Relaxed surfaces of LaRhPdGe2 (I-4m2)

Miller indices refer to the conventional cell with roughly a = 4.3 Å, c = 10.3 Å. A slab's termination, or an adsorbate's site, needn't be the most stable one. Unless it was free, the lattice is the bulk crystal's, which may come from another functional.

A (103) slab (6 Ge, 3 La, 3 Pd and 3 Rh atoms), relaxed in r2SCAN with the first 8 atoms held:
15
Lattice="4.281 0 0 -2.1405 8.2654 0 0 0 22.3783" pbc="T T F"
Ge 0 7.365 6.921
Rh 2.141 1.527 7.17
Ge 0 2.643 7.326
La 2.141 5.026 7.295
Pd 2.141 8.149 7.917
Rh 0 6.578 9.265
Ge 0 4.098 9.606
La 2.141 1.613 9.939
Ge 2.141 7.415 10.318
Pd 2.141 4.936 10.582
Rh 0 3.361 11.965
Ge 0 0.63 12.483
La 0 6.443 12.605
Pd 2.141 1.7 12.859
Ge 2.141 4.138 12.967

A (103) slab with CO added as an adsorbate (1 C, 12 Ge, 6 La, 1 O, 6 Pd and 6 Rh atoms), relaxed in r2SCAN with the first 16 atoms held:
32
Lattice="2.1405 8.2654 0 -8.562 0 0 0 0 22.3783" pbc="T T F"
Ge -6.422 4.113 6.892
Ge -2.141 4.113 6.892
Pd -6.422 1.675 7.024
Pd -2.141 1.675 7.024
La -4.281 6.423 7.281
La 0 6.423 7.281
Ge -4.281 0.609 7.425
Ge 0 0.609 7.425
Rh -4.281 3.344 7.908
Rh 0 3.344 7.908
Pd -6.422 4.915 9.265
Pd -2.141 4.915 9.265
Ge -6.422 7.394 9.606
Ge -2.141 7.394 9.606
La -6.422 1.613 9.939
La -2.141 1.613 9.939
Ge -4.293 4.066 10.292
Ge 0.011 4.055 10.295
Rh 0.002 6.537 10.541
Rh -4.281 6.556 10.587
Pd -6.367 8.184 11.954
Pd -2.195 8.185 11.951
Ge -4.327 2.559 12.569
Ge 0.047 2.554 12.555
La -6.414 4.997 12.599
La -2.15 4.99 12.588
Rh -2.143 1.533 12.705
Ge -0.002 7.378 12.859
Ge -4.279 7.32 13.003
Rh -6.419 1.492 13.255
C -6.418 1.76 15.097
O -6.418 1.992 16.226

A (103) slab with CO added as an adsorbate (1 C, 12 Ge, 6 La, 1 O, 6 Pd and 6 Rh atoms), relaxed in r2SCAN with the first 16 atoms held:
32
Lattice="2.1405 8.2654 0 -8.562 0 0 0 0 22.3783" pbc="T T F"
Ge -6.422 4.113 6.892
Ge -2.141 4.113 6.892
Pd -6.422 1.675 7.024
Pd -2.141 1.675 7.024
La -4.281 6.423 7.281
La 0 6.423 7.281
Ge -4.281 0.609 7.425
Ge 0 0.609 7.425
Rh -4.281 3.344 7.908
Rh 0 3.344 7.908
Pd -6.422 4.915 9.265
Pd -2.141 4.915 9.265
Ge -6.422 7.394 9.606
Ge -2.141 7.394 9.606
La -6.422 1.613 9.939
La -2.141 1.613 9.939
Ge -4.297 4.076 10.288
Ge 0.014 4.062 10.291
Rh 0.004 6.542 10.543
Rh -4.282 6.559 10.598
Pd -6.36 8.165 11.961
Pd -2.203 8.183 11.957
Ge 0.012 2.551 12.435
Ge -4.296 2.566 12.451
La -2.156 5.013 12.588
Rh -2.145 1.52 12.734
La -6.413 4.981 12.75
Ge -0.001 7.374 12.861
Ge -4.278 7.313 13.016
Rh -6.422 1.553 13.159
C -6.428 2.626 14.671
O -6.434 3.715 15.139

A (103) slab (12 Ge, 6 La, 6 Pd and 6 Rh atoms), relaxed in r2SCAN with the first 16 atoms held:
30
Lattice="2.1405 8.2654 0 -8.562 0 0 0 0 22.3783" pbc="T T F"
Ge -6.422 4.113 6.892
Ge -2.141 4.113 6.892
Pd -6.422 1.675 7.024
Pd -2.141 1.675 7.024
La -4.281 6.423 7.281
La 0 6.423 7.281
Ge -4.281 0.609 7.425
Ge 0 0.609 7.425
Rh -4.281 3.344 7.908
Rh 0 3.344 7.908
Pd -6.422 4.915 9.265
Pd -2.141 4.915 9.265
Ge -6.422 7.394 9.606
Ge -2.141 7.394 9.606
La -6.422 1.613 9.939
La -2.141 1.613 9.939
Ge -4.281 4.078 10.291
Ge 0 4.078 10.29
Rh -4.28 6.549 10.563
Rh 0.001 6.549 10.564
Pd -6.425 8.133 11.956
Pd -2.144 8.132 11.957
Ge -4.283 2.626 12.566
Ge -0.002 2.626 12.567
La -6.422 4.996 12.589
La -2.141 4.995 12.589
Rh -6.423 1.503 12.712
Rh -2.143 1.504 12.711
Ge -4.285 7.336 12.917
Ge -0.003 7.336 12.918
